Relaxed structures from a DFT study of EtCOOH adsorbed on α-quartz SiO2(0001) with 9.7 geminal silanols per nm²

They can include metastable forms and reference structures, such as a clean host or a free molecule. Learned potentials proposed many of the starting structures, and made any amorphous part.

A slab (C3H34O86Si35), relaxed in r2SCAN+rVV10 with the first 56 atoms held:
158
Lattice="12.8783 0 0 -6.4392 11.153 0 0 0 30" pbc="T T F"
O 4.898 0.035 5
H 0.004 0.703 5.009
O 0.299 1.628 5
H 8.283 2.296 5.009
O 8.578 3.221 5
H 3.683 3.89 5.009
O 3.978 4.815 5
H -0.916 5.483 5.009
O -0.621 6.408 5
H 7.363 7.076 5.009
O 7.658 8.001 5
H 2.764 8.669 5.009
O 3.058 9.595 5
H -1.836 10.263 5.009
H 6.634 0.006 5.192
H 2.035 1.599 5.192
H 10.314 3.192 5.192
H 5.714 4.786 5.192
H 1.115 6.379 5.192
H -3.485 7.972 5.192
H 4.794 9.565 5.192
O 7.541 0.274 5.441
O 2.942 1.867 5.441
O -1.658 3.46 5.441
O 6.621 5.053 5.441
O 2.022 6.647 5.441
O -2.578 8.24 5.441
O 5.701 9.833 5.441
Si 4.106 0.968 6.098
Si -0.493 2.562 6.098
Si 7.786 4.155 6.098
Si 3.187 5.748 6.098
Si -1.413 7.341 6.098
Si 6.866 8.935 6.098
Si 2.267 10.528 6.098
O 9.677 0.513 6.697
O 5.077 2.107 6.697
O 0.478 3.7 6.697
O 8.757 5.293 6.697
O 4.157 6.887 6.697
O -0.442 8.48 6.697
O -5.042 10.073 6.697
O -0.869 1.538 7.291
O 7.41 3.131 7.291
O 2.81 4.724 7.291
O -1.789 6.317 7.291
O 6.49 7.911 7.291
O 1.891 9.504 7.291
O -2.709 11.097 7.291
Si 10.744 0.739 7.89
Si 6.144 2.333 7.89
Si 1.545 3.926 7.89
Si -3.054 5.519 7.89
Si 5.224 7.113 7.89
Si 0.625 8.706 7.89
Si -3.974 10.299 7.89
O 6.603 0.914 8.495
O 2.026 2.509 8.485
O 10.31 4.092 8.455
O 5.697 5.695 8.494
O 1.11 7.297 8.503
O -3.5 8.879 8.486
O 4.779 10.471 8.48
O 10.049 1.565 9.087
O 5.466 3.168 9.097
O 0.867 4.764 9.089
O 9.147 6.349 9.099
O 4.546 7.946 9.096
O -0.064 9.548 9.092
O -4.647 11.14 9.098
Si 1.753 1.484 9.705
Si 10.007 3.067 9.664
Si 5.414 4.66 9.702
Si 0.83 6.252 9.707
Si -3.77 7.846 9.698
Si 4.503 9.441 9.692
Si -0.102 11.037 9.712
O 8.539 3.303 10.287
O 4.907 0.107 10.433
O 0.3 1.713 10.372
O 3.956 4.859 10.365
O -0.635 6.461 10.352
O 7.653 8.06 10.367
O 3.05 9.645 10.367
O 7.492 0.119 10.822
O 2.897 1.721 10.824
O -1.759 3.295 10.805
O 6.539 4.889 10.844
O 1.958 6.467 10.849
O -2.632 8.077 10.824
O 5.644 9.684 10.812
Si 7.864 4.2 11.447
Si 4.171 1.042 11.535
Si -0.441 2.649 11.466
Si 3.25 5.759 11.508
Si -1.335 7.382 11.481
Si 6.937 8.995 11.475
Si 2.349 10.584 11.48
O 0.554 3.82 11.945
O 9.854 0.524 11.989
O 8.928 5.291 11.97
O 4.322 6.841 12.039
O -0.253 8.463 11.991
O -4.874 10.092 11.991
O 5.216 2.137 12.095
O 7.482 3.299 12.73
O 3.69 0.201 12.831
O -0.877 1.806 12.772
O 2.8 4.884 12.793
O -1.776 6.526 12.778
O 6.486 8.156 12.776
O 1.901 9.751 12.791
Si 10.782 0.881 13.271
Si 6.23 2.466 13.316
Si 1.482 4.059 13.253
Si -3.032 5.63 13.263
Si 5.258 7.243 13.299
Si 0.662 8.832 13.276
Si -3.917 10.33 13.274
O -3.053 9.076 13.831
O 1.852 2.622 13.852
O 6.903 1.183 14.042
O -2.309 4.382 13.99
O 6.038 6.034 14.034
O 1.408 7.601 14.01
O 5.101 10.786 13.968
H 6.51 0.289 14.124
H -3.475 8.237 14.115
H 10.165 3.51 14.169
H 5.68 5.141 14.228
H 1.011 6.716 14.171
H -1.234 9.523 14.211
H 4.696 9.918 14.163
H 8.902 1.54 14.288
O 9.852 1.746 14.307
H -0.297 4.826 14.346
O 0.652 5.033 14.285
H 7.976 6.38 14.261
O 8.938 6.54 14.277
H 3.381 7.968 14.279
O 4.337 8.154 14.302
O -0.281 9.731 14.274
H -5.791 11.055 14.313
O 5.507 3.452 14.394
O -4.851 10.883 14.498
H 2.473 2.435 14.577
H 4.878 3.024 15.014
O 3.725 1.992 15.758
H 2.362 0.079 15.912
C 3.848 1.089 16.587
H 6.446 2.255 16.623
O 3.012 0.082 16.672
H 5.484 0.078 17.406
C 4.957 1.02 17.593
C 5.905 2.204 17.568
H 5.37 3.144 17.703
H 6.638 2.112 18.369
H 4.484 0.892 18.571

A slab (C3H34O86Si35), relaxed in r2SCAN+rVV10 with the first 56 atoms held:
158
Lattice="12.8783 0 0 -6.4392 11.153 0 0 0 30" pbc="T T F"
O 4.898 0.035 5
H 0.004 0.703 5.009
O 0.299 1.628 5
H 8.283 2.296 5.009
O 8.578 3.221 5
H 3.683 3.89 5.009
O 3.978 4.815 5
H -0.916 5.483 5.009
O -0.621 6.408 5
H 7.363 7.076 5.009
O 7.658 8.001 5
H 2.764 8.669 5.009
O 3.058 9.595 5
H -1.836 10.263 5.009
H 6.634 0.006 5.192
H 2.035 1.599 5.192
H 10.314 3.192 5.192
H 5.714 4.786 5.192
H 1.115 6.379 5.192
H -3.485 7.972 5.192
H 4.794 9.565 5.192
O 7.541 0.274 5.441
O 2.942 1.867 5.441
O -1.658 3.46 5.441
O 6.621 5.053 5.441
O 2.022 6.647 5.441
O -2.578 8.24 5.441
O 5.701 9.833 5.441
Si 4.106 0.968 6.098
Si -0.493 2.562 6.098
Si 7.786 4.155 6.098
Si 3.187 5.748 6.098
Si -1.413 7.341 6.098
Si 6.866 8.935 6.098
Si 2.267 10.528 6.098
O 9.677 0.513 6.697
O 5.077 2.107 6.697
O 0.478 3.7 6.697
O 8.757 5.293 6.697
O 4.157 6.887 6.697
O -0.442 8.48 6.697
O -5.042 10.073 6.697
O -0.869 1.538 7.291
O 7.41 3.131 7.291
O 2.81 4.724 7.291
O -1.789 6.317 7.291
O 6.49 7.911 7.291
O 1.891 9.504 7.291
O -2.709 11.097 7.291
Si 10.744 0.739 7.89
Si 6.144 2.333 7.89
Si 1.545 3.926 7.89
Si -3.054 5.519 7.89
Si 5.224 7.113 7.89
Si 0.625 8.706 7.89
Si -3.974 10.299 7.89
O 6.603 0.914 8.496
O 2.027 2.509 8.486
O 10.307 4.091 8.454
O 5.696 5.694 8.491
O 1.11 7.297 8.503
O -3.499 8.879 8.487
O 4.782 10.473 8.483
O 10.044 1.564 9.084
O 5.466 3.167 9.097
O 0.865 4.764 9.088
O 9.148 6.349 9.099
O 4.549 7.946 9.097
O -0.065 9.549 9.092
O -4.646 11.14 9.099
Si 1.754 1.484 9.705
Si 10 3.066 9.662
Si 5.412 4.661 9.7
Si 0.828 6.252 9.706
Si -3.769 7.846 9.699
Si 4.507 9.441 9.694
Si -0.1 11.038 9.714
O 8.532 3.303 10.287
O -0.638 6.461 10.349
O 4.913 0.114 10.44
O 0.299 1.715 10.369
O 3.953 4.859 10.36
O 7.655 8.06 10.368
O 3.053 9.642 10.365
O 7.496 0.117 10.821
O 2.896 1.721 10.825
O -1.767 3.291 10.803
O 6.536 4.894 10.843
O 1.955 6.466 10.849
O -2.632 8.079 10.825
O 5.646 9.681 10.817
Si 7.86 4.204 11.446
Si 4.171 1.046 11.541
Si -0.445 2.651 11.461
Si 3.247 5.756 11.506
Si -1.334 7.381 11.48
Si 6.938 8.99 11.48
Si 2.352 10.58 11.48
O 0.541 3.833 11.932
O 9.86 0.518 11.988
O 8.928 5.294 11.966
O 4.318 6.836 12.04
O -0.25 8.459 11.991
O -4.875 10.085 12.005
O 5.206 2.147 12.11
O 7.479 3.31 12.733
O 3.69 0.2 12.835
O -0.875 1.808 12.768
O 2.796 4.876 12.787
O -1.776 6.524 12.777
O 6.487 8.143 12.777
O 1.908 9.741 12.788
Si 1.473 4.056 13.24
Si 10.787 0.878 13.268
Si 6.242 2.455 13.319
Si -3.033 5.629 13.26
Si 5.256 7.233 13.299
Si 0.669 8.823 13.274
Si -3.914 10.33 13.284
O 1.832 2.609 13.82
O -3.048 9.078 13.846
O 6.945 1.156 13.983
O -2.312 4.378 13.985
O 6.035 6.018 14.029
O 1.415 7.59 14.004
O 5.111 10.784 13.964
H 6.535 0.275 14.11
H -3.47 8.236 14.121
H 10.162 3.506 14.164
H 5.678 5.129 14.237
H 1.016 6.706 14.168
H -1.224 9.517 14.214
H 4.704 9.918 14.162
H 8.904 1.53 14.277
O 9.855 1.739 14.306
H -0.298 4.82 14.345
O 0.651 5.025 14.283
H 7.978 6.376 14.261
O 8.939 6.539 14.276
H 3.385 7.961 14.283
O 4.341 8.144 14.306
O -0.27 9.719 14.277
H -5.791 11.05 14.313
O 5.538 3.411 14.437
H 2.456 2.419 14.545
O -4.85 10.885 14.507
H 4.866 2.997 15.019
O 3.642 2.043 15.743
H 2.259 0.155 15.938
H 6.371 1.276 16.541
C 3.632 1.259 16.695
O 2.797 0.254 16.779
H -0.608 10.843 17.105
C 5.951 0.736 17.39
C 4.612 1.348 17.822
H 4.747 2.401 18.071
H 6.663 0.787 18.213
H 4.211 0.822 18.688

A slab (C3H34O86Si35), relaxed in r2SCAN+rVV10 with the first 56 atoms held:
158
Lattice="12.8783 0 0 -6.4392 11.153 0 0 0 30" pbc="T T F"
O 4.898 0.035 5
H 0.004 0.703 5.009
O 0.299 1.628 5
H 8.283 2.296 5.009
O 8.578 3.221 5
H 3.683 3.89 5.009
O 3.978 4.815 5
H -0.916 5.483 5.009
O -0.621 6.408 5
H 7.363 7.076 5.009
O 7.658 8.001 5
H 2.764 8.669 5.009
O 3.058 9.595 5
H -1.836 10.263 5.009
H 6.634 0.006 5.192
H 2.035 1.599 5.192
H 10.314 3.192 5.192
H 5.714 4.786 5.192
H 1.115 6.379 5.192
H -3.485 7.972 5.192
H 4.794 9.565 5.192
O 7.541 0.274 5.441
O 2.942 1.867 5.441
O -1.658 3.46 5.441
O 6.621 5.053 5.441
O 2.022 6.647 5.441
O -2.578 8.24 5.441
O 5.701 9.833 5.441
Si 4.106 0.968 6.098
Si -0.493 2.562 6.098
Si 7.786 4.155 6.098
Si 3.187 5.748 6.098
Si -1.413 7.341 6.098
Si 6.866 8.935 6.098
Si 2.267 10.528 6.098
O 9.677 0.513 6.697
O 5.077 2.107 6.697
O 0.478 3.7 6.697
O 8.757 5.293 6.697
O 4.157 6.887 6.697
O -0.442 8.48 6.697
O -5.042 10.073 6.697
O -0.869 1.538 7.291
O 7.41 3.131 7.291
O 2.81 4.724 7.291
O -1.789 6.317 7.291
O 6.49 7.911 7.291
O 1.891 9.504 7.291
O -2.709 11.097 7.291
Si 10.744 0.739 7.89
Si 6.144 2.333 7.89
Si 1.545 3.926 7.89
Si -3.054 5.519 7.89
Si 5.224 7.113 7.89
Si 0.625 8.706 7.89
Si -3.974 10.299 7.89
O 6.619 0.915 8.488
O 2.02 2.507 8.487
O 10.297 4.099 8.485
O 5.701 5.695 8.486
O 1.087 7.285 8.492
O -3.483 8.881 8.474
O 4.772 10.47 8.482
O 10.064 1.574 9.095
O 5.468 3.171 9.097
O 0.86 4.758 9.093
O 9.148 6.357 9.095
O 4.543 7.946 9.096
O -0.054 9.541 9.094
O -4.653 11.131 9.096
Si 1.743 1.473 9.698
Si 10.027 3.069 9.7
Si 5.432 4.665 9.701
Si 0.811 6.25 9.702
Si -3.764 7.855 9.691
Si 4.499 9.441 9.697
Si -0.098 11.033 9.697
O 7.657 8.09 10.341
O 4.883 0.085 10.361
O 0.288 1.679 10.364
O 8.578 3.284 10.38
O 3.98 4.881 10.376
O -0.639 6.45 10.385
O 3.044 9.648 10.37
O 7.474 0.111 10.828
O 2.88 1.705 10.825
O -1.707 3.302 10.817
O 6.571 4.902 10.825
O 1.953 6.482 10.824
O -2.631 8.088 10.82
O 5.637 9.686 10.817
Si 4.178 1.014 11.48
Si -0.413 2.615 11.483
Si 7.87 4.221 11.495
Si 3.255 5.808 11.485
Si -1.348 7.39 11.499
Si 6.942 9.001 11.468
Si 2.336 10.582 11.485
O 9.843 0.523 11.994
O 5.249 2.103 11.992
O 0.666 3.697 11.991
O 8.933 5.314 12.015
O 4.296 6.922 12.008
O -0.266 8.479 12
O -4.894 10.104 12.008
O 6.495 8.114 12.736
O 3.735 0.165 12.784
O -0.859 1.768 12.786
O 7.412 3.37 12.793
O 2.823 4.968 12.795
O -1.803 6.577 12.815
O 1.896 9.746 12.799
Si 10.772 0.868 13.276
Si 6.166 2.464 13.279
Si 1.573 4.066 13.284
Si -3 5.6 13.31
Si 5.269 7.224 13.267
Si 0.65 8.835 13.287
Si -3.981 10.468 13.299
O -2.146 4.332 13.866
O 6.908 1.216 13.995
O 2.314 2.827 14.012
O 5.976 5.963 13.978
O 1.405 7.593 14.001
O 5.083 10.767 13.976
O -3.293 9.211 14.054
H 6.498 0.349 14.183
H 1.901 1.955 14.187
H 10.306 3.507 14.165
H -0.313 4.772 14.238
H 5.565 5.091 14.152
H 0.999 6.718 14.177
H 4.677 9.903 14.167
H 0.604 0.018 14.315
O 1.549 0.253 14.286
H 8.906 1.584 14.289
O 9.866 1.747 14.314
H 4.281 3.164 14.271
O 5.236 3.355 14.29
O 0.643 4.971 14.28
H 8.018 6.294 14.342
H 3.384 7.929 14.262
O 4.345 8.091 14.34
H -1.226 9.532 14.304
O -0.273 9.727 14.306
O 8.976 6.257 14.481
H -3.884 8.678 14.619
O 7.26 8.497 15.466
H 5.092 8.039 16.03
C 6.882 8.209 16.588
H -3.26 7.678 16.732
O 5.603 7.973 16.867
H -3.527 9.387 17.088
C -3.646 8.375 17.477
C 7.776 8.078 17.785
H 7.642 7.064 18.173
H -3.04 8.283 18.378
H 7.377 8.739 18.56

A slab (C3H34O86Si35), relaxed in r2SCAN+rVV10 with the first 56 atoms held:
158
Lattice="12.8783 0 0 -6.4392 11.153 0 0 0 30" pbc="T T F"
O 4.898 0.035 5
H 0.004 0.703 5.009
O 0.299 1.628 5
H 8.283 2.296 5.009
O 8.578 3.221 5
H 3.683 3.89 5.009
O 3.978 4.815 5
H -0.916 5.483 5.009
O -0.621 6.408 5
H 7.363 7.076 5.009
O 7.658 8.001 5
H 2.764 8.669 5.009
O 3.058 9.595 5
H -1.836 10.263 5.009
H 6.634 0.006 5.192
H 2.035 1.599 5.192
H 10.314 3.192 5.192
H 5.714 4.786 5.192
H 1.115 6.379 5.192
H -3.485 7.972 5.192
H 4.794 9.565 5.192
O 7.541 0.274 5.441
O 2.942 1.867 5.441
O -1.658 3.46 5.441
O 6.621 5.053 5.441
O 2.022 6.647 5.441
O -2.578 8.24 5.441
O 5.701 9.833 5.441
Si 4.106 0.968 6.098
Si -0.493 2.562 6.098
Si 7.786 4.155 6.098
Si 3.187 5.748 6.098
Si -1.413 7.341 6.098
Si 6.866 8.935 6.098
Si 2.267 10.528 6.098
O 9.677 0.513 6.697
O 5.077 2.107 6.697
O 0.478 3.7 6.697
O 8.757 5.293 6.697
O 4.157 6.887 6.697
O -0.442 8.48 6.697
O -5.042 10.073 6.697
O -0.869 1.538 7.291
O 7.41 3.131 7.291
O 2.81 4.724 7.291
O -1.789 6.317 7.291
O 6.49 7.911 7.291
O 1.891 9.504 7.291
O -2.709 11.097 7.291
Si 10.744 0.739 7.89
Si 6.144 2.333 7.89
Si 1.545 3.926 7.89
Si -3.054 5.519 7.89
Si 5.224 7.113 7.89
Si 0.625 8.706 7.89
Si -3.974 10.299 7.89
O 6.619 0.915 8.488
O 2.022 2.507 8.488
O 10.297 4.099 8.485
O 5.702 5.695 8.485
O 1.085 7.285 8.492
O -3.484 8.881 8.476
O 4.772 10.469 8.481
O 10.065 1.573 9.095
O 5.468 3.171 9.096
O 0.86 4.758 9.094
O 9.147 6.357 9.094
O 4.543 7.945 9.096
O -0.053 9.541 9.094
O -4.653 11.131 9.096
Si 1.744 1.473 9.698
Si 10.027 3.068 9.699
Si 5.432 4.665 9.7
Si 0.81 6.25 9.703
Si -3.764 7.855 9.692
Si 4.499 9.441 9.697
Si -0.098 11.034 9.697
O 7.658 8.088 10.345
O 4.883 0.085 10.36
O 0.288 1.68 10.363
O 8.575 3.28 10.375
O 3.981 4.883 10.375
O -0.639 6.448 10.389
O 3.044 9.647 10.369
O 7.474 0.111 10.828
O 2.88 1.704 10.826
O -1.708 3.301 10.818
O 6.572 4.902 10.823
O 1.954 6.484 10.822
O -2.63 8.087 10.82
O 5.637 9.686 10.816
Si 4.178 1.012 11.481
Si -0.413 2.614 11.482
Si 7.871 4.218 11.49
Si 3.256 5.811 11.483
Si -1.349 7.388 11.502
Si 6.943 9.003 11.469
Si 2.336 10.58 11.485
O 9.843 0.521 11.994
O 5.249 2.102 11.993
O 0.667 3.696 11.991
O 8.94 5.307 12.005
O 4.297 6.926 12.005
O -0.267 8.476 12.004
O -4.893 10.107 12.005
O 6.495 8.121 12.74
O 3.737 0.161 12.784
O -0.858 1.766 12.784
O 7.414 3.37 12.79
O 2.824 4.971 12.793
O -1.808 6.577 12.819
O 1.896 9.745 12.799
Si 10.774 0.865 13.276
Si 6.168 2.464 13.278
Si 1.575 4.068 13.283
Si -2.998 5.588 13.305
Si 5.27 7.225 13.264
Si 0.65 8.835 13.289
Si -3.984 10.472 13.299
O -2.135 4.324 13.857
O 6.909 1.218 13.996
O 2.318 2.83 14.011
O 5.984 5.962 13.966
O 1.405 7.592 14.005
O 5.087 10.764 13.974
H 5.573 5.091 14.146
O -3.312 9.214 14.066
H 6.499 0.351 14.184
H 1.905 1.958 14.186
H 10.317 3.5 14.162
H -0.312 4.771 14.234
H 0.999 6.717 14.178
H 4.683 9.903 14.177
H 0.601 0.028 14.312
O 1.545 0.264 14.279
H 8.909 1.583 14.289
O 9.869 1.744 14.316
H 4.284 3.168 14.271
O 5.24 3.359 14.289
O 0.644 4.972 14.278
H 8.01 6.272 14.318
H 3.391 7.923 14.274
O 4.352 8.083 14.348
H -1.223 9.535 14.31
O -0.27 9.729 14.308
O 8.964 6.217 14.48
H -3.912 8.71 14.65
O 7.29 8.486 15.494
H 5.138 7.936 16.04
H -3.174 7.571 16.593
C 6.942 8.038 16.572
O 5.668 7.768 16.849
H -3.494 9.188 17.23
C -3.573 8.121 17.445
C 7.865 7.724 17.711
H 7.774 6.649 17.901
H -2.952 7.901 18.313
H 7.46 8.21 18.603
